Relaxed surfaces of ZrAl8C7 (R-3m)

Miller indices refer to the conventional cell with roughly a = 3.3 Å, c = 57.8 Å. A slab's termination, or an adsorbate's site, needn't be the most stable one. Unless it was free, the lattice is the bulk crystal's, which may come from another functional.

A (0001) slab with O added as an adsorbate (24 Al, 21 C, 1 O and 3 Zr atoms), relaxed in RPBE with the first 36 atoms held:
49
Lattice="0 5.8479 0 -5.0644 2.9239 0 0 0 32.6291" pbc="T T F"
Al 0 0 6.349
Al -1.688 2.924 6.349
Al -3.376 5.848 6.349
C -3.376 1.949 6.539
C 0 1.949 6.539
C -1.688 4.873 6.539
Al -3.376 1.949 8.523
Al 0 1.949 8.523
Al -1.688 4.873 8.523
C 0 0 9.457
C -1.688 2.924 9.457
C -3.376 5.848 9.457
Zr -1.688 0.975 10.843
Zr -3.376 3.899 10.843
Zr 0 3.899 10.843
C -3.376 1.949 12.229
C 0 1.949 12.229
C -1.688 4.873 12.229
Al 0 0 13.16
Al -1.688 2.924 13.16
Al -3.376 5.848 13.16
C 0 0 15.113
C -1.688 2.924 15.113
C -3.376 5.848 15.113
Al -3.376 1.949 15.435
Al 0 1.949 15.435
Al -1.688 4.873 15.435
Al 0 0 17.302
Al -1.688 2.924 17.302
Al -3.376 5.848 17.302
C -3.376 1.949 17.643
C 0 1.949 17.643
C -1.688 4.873 17.643
Al -3.376 1.949 19.582
Al 0 1.949 19.582
Al -1.688 4.873 19.582
C -1.694 2.927 20.645
C -0.001 5.845 20.567
C -3.374 5.85 20.567
Al -3.413 3.92 21.565
Al -5.005 6.839 21.62
Al -1.673 6.763 21.62
C -3.15 3.768 23.465
C -1.575 6.713 23.59
C -4.912 6.779 23.59
Al -1.467 2.796 23.767
Al -4.942 2.877 23.903
Al -3.274 5.766 23.903
O -3.823 4.156 24.825

A (0001) slab with O added as an adsorbate (24 Al, 21 C, 1 O and 3 Zr atoms), relaxed in RPBE with the first 36 atoms held:
49
Lattice="0 5.8479 0 -5.0644 2.9239 0 0 0 32.6291" pbc="T T F"
Al 0 0 6.351
Al -1.688 2.924 6.351
Al -3.376 5.848 6.351
C -1.688 0.975 6.556
C -3.376 3.899 6.556
C 0 3.899 6.556
Al -1.688 0.975 8.525
Al -3.376 3.899 8.525
Al 0 3.899 8.525
C 0 0 9.538
C -1.688 2.924 9.538
C -3.376 5.848 9.538
Al -3.376 1.949 10.547
Al 0 1.949 10.547
Al -1.688 4.873 10.547
C -3.376 1.949 12.486
C 0 1.949 12.486
C -1.688 4.873 12.486
Al 0 0 12.827
Al -1.688 2.924 12.827
Al -3.376 5.848 12.827
Al -3.376 1.949 14.694
Al 0 1.949 14.694
Al -1.688 4.873 14.694
C 0 0 15.016
C -1.688 2.924 15.016
C -3.376 5.848 15.016
Al 0 0 16.969
Al -1.688 2.924 16.969
Al -3.376 5.848 16.969
C -3.376 1.949 17.9
C 0 1.949 17.9
C -1.688 4.873 17.9
Zr -1.688 0.975 19.286
Zr -3.376 3.899 19.286
Zr 0 3.899 19.286
C -1.685 2.923 20.648
C -5.062 8.77 20.648
C -3.371 5.845 20.738
Al -0.044 1.933 21.619
Al -3.384 1.996 21.619
Al -1.653 4.853 21.576
C -1.909 5.001 23.496
C -0.144 1.986 23.603
C -3.481 2.056 23.603
Al -3.592 5.972 23.767
Al -1.782 2.999 23.907
Al -0.112 5.892 23.907
O -1.218 4.602 24.835

A (0001) slab with O added as an adsorbate (24 Al, 21 C, 1 O and 3 Zr atoms), relaxed in RPBE with the first 36 atoms held:
49
Lattice="0 5.8479 0 -5.0644 2.9239 0 0 0 32.6291" pbc="T T F"
Al 0 0 6.351
Al -1.688 2.924 6.351
Al -3.376 5.848 6.351
C -1.688 0.975 6.556
C -3.376 3.899 6.556
C 0 3.899 6.556
Al -1.688 0.975 8.525
Al -3.376 3.899 8.525
Al 0 3.899 8.525
C 0 0 9.538
C -1.688 2.924 9.538
C -3.376 5.848 9.538
Al -3.376 1.949 10.547
Al 0 1.949 10.547
Al -1.688 4.873 10.547
C -3.376 1.949 12.486
C 0 1.949 12.486
C -1.688 4.873 12.486
Al 0 0 12.827
Al -1.688 2.924 12.827
Al -3.376 5.848 12.827
Al -3.376 1.949 14.694
Al 0 1.949 14.694
Al -1.688 4.873 14.694
C 0 0 15.016
C -1.688 2.924 15.016
C -3.376 5.848 15.016
Al 0 0 16.969
Al -1.688 2.924 16.969
Al -3.376 5.848 16.969
C -3.376 1.949 17.9
C 0 1.949 17.9
C -1.688 4.873 17.9
Zr -1.688 0.975 19.286
Zr -3.376 3.899 19.286
Zr 0 3.899 19.286
C -5.064 2.941 20.708
C -1.687 2.923 20.652
C -3.39 5.839 20.708
Al -3.343 1.944 21.581
Al -0.056 1.981 21.647
Al -1.666 4.847 21.581
C -1.596 4.833 23.546
C -3.296 7.738 23.546
C -4.877 4.765 23.677
Al -3.215 5.831 23.759
Al -4.969 8.641 23.759
Al -1.761 2.966 23.967
O -0.496 2.235 24.957

A (0001) slab with CO added as an adsorbate (24 Al, 22 C, 1 O and 3 Zr atoms), relaxed in RPBE with the first 36 atoms held:
50
Lattice="0 5.8479 0 -5.0644 2.9239 0 0 0 32.6291" pbc="T T F"
Al 0 0 6.349
Al -1.688 2.924 6.349
Al -3.376 5.848 6.349
C -3.376 1.949 6.539
C 0 1.949 6.539
C -1.688 4.873 6.539
Al -3.376 1.949 8.523
Al 0 1.949 8.523
Al -1.688 4.873 8.523
C 0 0 9.457
C -1.688 2.924 9.457
C -3.376 5.848 9.457
Zr -1.688 0.975 10.843
Zr -3.376 3.899 10.843
Zr 0 3.899 10.843
C -3.376 1.949 12.229
C 0 1.949 12.229
C -1.688 4.873 12.229
Al 0 0 13.16
Al -1.688 2.924 13.16
Al -3.376 5.848 13.16
C 0 0 15.113
C -1.688 2.924 15.113
C -3.376 5.848 15.113
Al -3.376 1.949 15.435
Al 0 1.949 15.435
Al -1.688 4.873 15.435
Al 0 0 17.302
Al -1.688 2.924 17.302
Al -3.376 5.848 17.302
C -3.376 1.949 17.643
C 0 1.949 17.643
C -1.688 4.873 17.643
Al -3.376 1.949 19.582
Al 0 1.949 19.582
Al -1.688 4.873 19.582
C 0 0 20.583
C -1.688 2.924 20.593
C -3.376 5.847 20.593
Al -1.673 0.966 21.604
Al -3.392 3.889 21.604
Al -5.064 6.84 21.604
C -1.691 0.977 23.567
C -3.374 3.899 23.568
C -5.063 6.82 23.567
Al -1.686 2.925 23.754
Al -3.375 5.848 23.754
Al -0.002 5.847 23.891
C -5.015 2.948 26.074
O -4.947 2.982 27.217

A (0001) slab with CO added as an adsorbate (24 Al, 22 C, 1 O and 3 Zr atoms), relaxed in RPBE with the first 36 atoms held:
50
Lattice="0 5.8479 0 -5.0644 2.9239 0 0 0 32.6291" pbc="T T F"
Al 0 0 6.351
Al -1.688 2.924 6.351
Al -3.376 5.848 6.351
C -1.688 0.975 6.556
C -3.376 3.899 6.556
C 0 3.899 6.556
Al -1.688 0.975 8.525
Al -3.376 3.899 8.525
Al 0 3.899 8.525
C 0 0 9.538
C -1.688 2.924 9.538
C -3.376 5.848 9.538
Al -3.376 1.949 10.547
Al 0 1.949 10.547
Al -1.688 4.873 10.547
C -3.376 1.949 12.486
C 0 1.949 12.486
C -1.688 4.873 12.486
Al 0 0 12.827
Al -1.688 2.924 12.827
Al -3.376 5.848 12.827
Al -3.376 1.949 14.694
Al 0 1.949 14.694
Al -1.688 4.873 14.694
C 0 0 15.016
C -1.688 2.924 15.016
C -3.376 5.848 15.016
Al 0 0 16.969
Al -1.688 2.924 16.969
Al -3.376 5.848 16.969
C -3.376 1.949 17.9
C 0 1.949 17.9
C -1.688 4.873 17.9
Zr -1.688 0.975 19.286
Zr -3.376 3.899 19.286
Zr 0 3.899 19.286
C 0 0 20.66
C -1.688 2.924 20.68
C -3.376 5.848 20.68
Al -3.39 1.958 21.608
Al -5.064 4.857 21.607
Al -1.674 4.881 21.607
C -3.375 1.949 23.587
C -5.063 4.875 23.587
C -1.688 4.872 23.586
Al -1.687 2.925 23.756
Al -3.374 5.848 23.756
Al -0.001 5.848 23.902
C -5 2.943 26.101
O -4.903 2.968 27.242

A (0001) slab with CO added as an adsorbate (24 Al, 22 C, 1 O and 3 Zr atoms), relaxed in RPBE with the first 36 atoms held:
50
Lattice="0 5.8479 0 -5.0644 2.9239 0 0 0 32.6291" pbc="T T F"
Al 0 0 6.349
Al -1.688 2.924 6.349
Al -3.376 5.848 6.349
C -3.376 1.949 6.539
C 0 1.949 6.539
C -1.688 4.873 6.539
Al -3.376 1.949 8.523
Al 0 1.949 8.523
Al -1.688 4.873 8.523
C 0 0 9.457
C -1.688 2.924 9.457
C -3.376 5.848 9.457
Zr -1.688 0.975 10.843
Zr -3.376 3.899 10.843
Zr 0 3.899 10.843
C -3.376 1.949 12.229
C 0 1.949 12.229
C -1.688 4.873 12.229
Al 0 0 13.16
Al -1.688 2.924 13.16
Al -3.376 5.848 13.16
C 0 0 15.113
C -1.688 2.924 15.113
C -3.376 5.848 15.113
Al -3.376 1.949 15.435
Al 0 1.949 15.435
Al -1.688 4.873 15.435
Al 0 0 17.302
Al -1.688 2.924 17.302
Al -3.376 5.848 17.302
C -3.376 1.949 17.643
C 0 1.949 17.643
C -1.688 4.873 17.643
Al -3.376 1.949 19.582
Al 0 1.949 19.582
Al -1.688 4.873 19.582
C 0 0.021 20.585
C -1.706 2.914 20.585
C -3.358 5.837 20.585
Al -1.688 0.975 21.622
Al -3.377 3.898 21.622
Al 0 3.898 21.59
C -1.69 0.976 23.624
C -3.379 3.899 23.624
Al -1.61 2.972 23.944
Al -0.003 5.756 23.944
Al -3.46 5.896 23.938
C -0.004 3.901 25.035
C -5.051 6.815 26.367
O -5.032 6.804 27.541

A (0001) slab with C added as an adsorbate (24 Al, 22 C and 3 Zr atoms), relaxed in RPBE with the first 36 atoms held:
49
Lattice="0 5.8479 0 -5.0644 2.9239 0 0 0 32.6291" pbc="T T F"
Al 0 0 6.351
Al -1.688 2.924 6.351
Al -3.376 5.848 6.351
C -1.688 0.975 6.556
C -3.376 3.899 6.556
C 0 3.899 6.556
Al -1.688 0.975 8.525
Al -3.376 3.899 8.525
Al 0 3.899 8.525
C 0 0 9.538
C -1.688 2.924 9.538
C -3.376 5.848 9.538
Al -3.376 1.949 10.547
Al 0 1.949 10.547
Al -1.688 4.873 10.547
C -3.376 1.949 12.486
C 0 1.949 12.486
C -1.688 4.873 12.486
Al 0 0 12.827
Al -1.688 2.924 12.827
Al -3.376 5.848 12.827
Al -3.376 1.949 14.694
Al 0 1.949 14.694
Al -1.688 4.873 14.694
C 0 0 15.016
C -1.688 2.924 15.016
C -3.376 5.848 15.016
Al 0 0 16.969
Al -1.688 2.924 16.969
Al -3.376 5.848 16.969
C -3.376 1.949 17.9
C 0 1.949 17.9
C -1.688 4.873 17.9
Zr -1.688 0.975 19.286
Zr -3.376 3.899 19.286
Zr 0 3.899 19.286
C -1.679 2.928 20.73
C -5.064 8.762 20.73
C -3.389 5.855 20.863
Al -1.673 4.864 21.499
Al -0.055 1.897 21.6
Al -3.358 2.023 21.6
C -1.696 4.878 23.497
C -3.318 1.957 23.617
C -5.042 4.819 23.617
Al -3.486 5.911 23.564
Al -1.634 2.735 24.071
Al -4.874 2.972 24.071
C -1.281 4.638 24.75

A (0001) slab with C added as an adsorbate (24 Al, 22 C and 3 Zr atoms), relaxed in RPBE with the first 36 atoms held:
49
Lattice="0 5.8479 0 -5.0644 2.9239 0 0 0 32.6291" pbc="T T F"
Al 0 0 6.351
Al -1.688 2.924 6.351
Al -3.376 5.848 6.351
C -1.688 0.975 6.556
C -3.376 3.899 6.556
C 0 3.899 6.556
Al -1.688 0.975 8.525
Al -3.376 3.899 8.525
Al 0 3.899 8.525
C 0 0 9.538
C -1.688 2.924 9.538
C -3.376 5.848 9.538
Al -3.376 1.949 10.547
Al 0 1.949 10.547
Al -1.688 4.873 10.547
C -3.376 1.949 12.486
C 0 1.949 12.486
C -1.688 4.873 12.486
Al 0 0 12.827
Al -1.688 2.924 12.827
Al -3.376 5.848 12.827
Al -3.376 1.949 14.694
Al 0 1.949 14.694
Al -1.688 4.873 14.694
C 0 0 15.016
C -1.688 2.924 15.016
C -3.376 5.848 15.016
Al 0 0 16.969
Al -1.688 2.924 16.969
Al -3.376 5.848 16.969
C -3.376 1.949 17.9
C 0 1.949 17.9
C -1.688 4.873 17.9
Zr -1.688 0.975 19.286
Zr -3.376 3.899 19.286
Zr 0 3.899 19.286
C -1.699 2.93 20.752
C 0 5.834 20.753
C -3.365 5.854 20.752
Al 0 1.949 21.454
Al -3.374 1.948 21.642
Al -1.69 4.872 21.642
C 0 1.946 23.389
C -1.688 4.87 23.702
C -3.376 7.794 23.702
Al -1.792 2.981 24.035
Al 0 5.726 24.029
Al -3.273 5.905 24.035
C 0 1.95 24.738

A (0001) slab with C added as an adsorbate (24 Al, 22 C and 3 Zr atoms), relaxed in RPBE with the first 36 atoms held:
49
Lattice="0 5.8479 0 -5.0644 2.9239 0 0 0 32.6291" pbc="T T F"
Al 0 0 6.349
Al -1.688 2.924 6.349
Al -3.376 5.848 6.349
C -3.376 1.949 6.539
C 0 1.949 6.539
C -1.688 4.873 6.539
Al -3.376 1.949 8.523
Al 0 1.949 8.523
Al -1.688 4.873 8.523
C 0 0 9.457
C -1.688 2.924 9.457
C -3.376 5.848 9.457
Zr -1.688 0.975 10.843
Zr -3.376 3.899 10.843
Zr 0 3.899 10.843
C -3.376 1.949 12.229
C 0 1.949 12.229
C -1.688 4.873 12.229
Al 0 0 13.16
Al -1.688 2.924 13.16
Al -3.376 5.848 13.16
C 0 0 15.113
C -1.688 2.924 15.113
C -3.376 5.848 15.113
Al -3.376 1.949 15.435
Al 0 1.949 15.435
Al -1.688 4.873 15.435
Al 0 0 17.302
Al -1.688 2.924 17.302
Al -3.376 5.848 17.302
C -3.376 1.949 17.643
C 0 1.949 17.643
C -1.688 4.873 17.643
Al -3.376 1.949 19.582
Al 0 1.949 19.582
Al -1.688 4.873 19.582
C -5.063 2.938 20.624
C -1.7 2.916 20.624
C -3.366 5.842 20.623
Al -0.001 3.899 21.455
Al -1.684 0.973 21.679
Al -3.373 3.896 21.679
C -5.056 6.818 23.345
C -3.365 3.893 23.703
C -1.678 6.815 23.703
Al -1.75 2.874 24.084
Al -5.052 3.002 24.084
Al -3.294 5.801 24.079
C -5.056 6.818 24.724

A (0001) slab (24 Al, 21 C and 3 Zr atoms), relaxed in RPBE with the first 36 atoms held:
48
Lattice="0 5.8479 0 -5.0644 2.9239 0 0 0 32.6291" pbc="T T F"
Al 0 0 6.351
Al -1.688 2.924 6.351
Al -3.376 5.848 6.351
C -1.688 0.975 6.556
C -3.376 3.899 6.556
C 0 3.899 6.556
Al -1.688 0.975 8.525
Al -3.376 3.899 8.525
Al 0 3.899 8.525
C 0 0 9.538
C -1.688 2.924 9.538
C -3.376 5.848 9.538
Al -3.376 1.949 10.547
Al 0 1.949 10.547
Al -1.688 4.873 10.547
C -3.376 1.949 12.486
C 0 1.949 12.486
C -1.688 4.873 12.486
Al 0 0 12.827
Al -1.688 2.924 12.827
Al -3.376 5.848 12.827
Al -3.376 1.949 14.694
Al 0 1.949 14.694
Al -1.688 4.873 14.694
C 0 0 15.016
C -1.688 2.924 15.016
C -3.376 5.848 15.016
Al 0 0 16.969
Al -1.688 2.924 16.969
Al -3.376 5.848 16.969
C -3.376 1.949 17.9
C 0 1.949 17.9
C -1.688 4.873 17.9
Zr -1.688 0.975 19.286
Zr -3.376 3.899 19.286
Zr 0 3.899 19.286
C 0 0 20.674
C -1.688 2.924 20.674
C -3.376 5.848 20.674
Al -3.376 1.949 21.609
Al 0 1.949 21.609
Al -1.688 4.873 21.609
C -3.376 1.949 23.593
C 0 1.949 23.593
C -1.688 4.873 23.593
Al 0 0 23.783
Al -1.688 2.924 23.783
Al -3.376 5.848 23.782
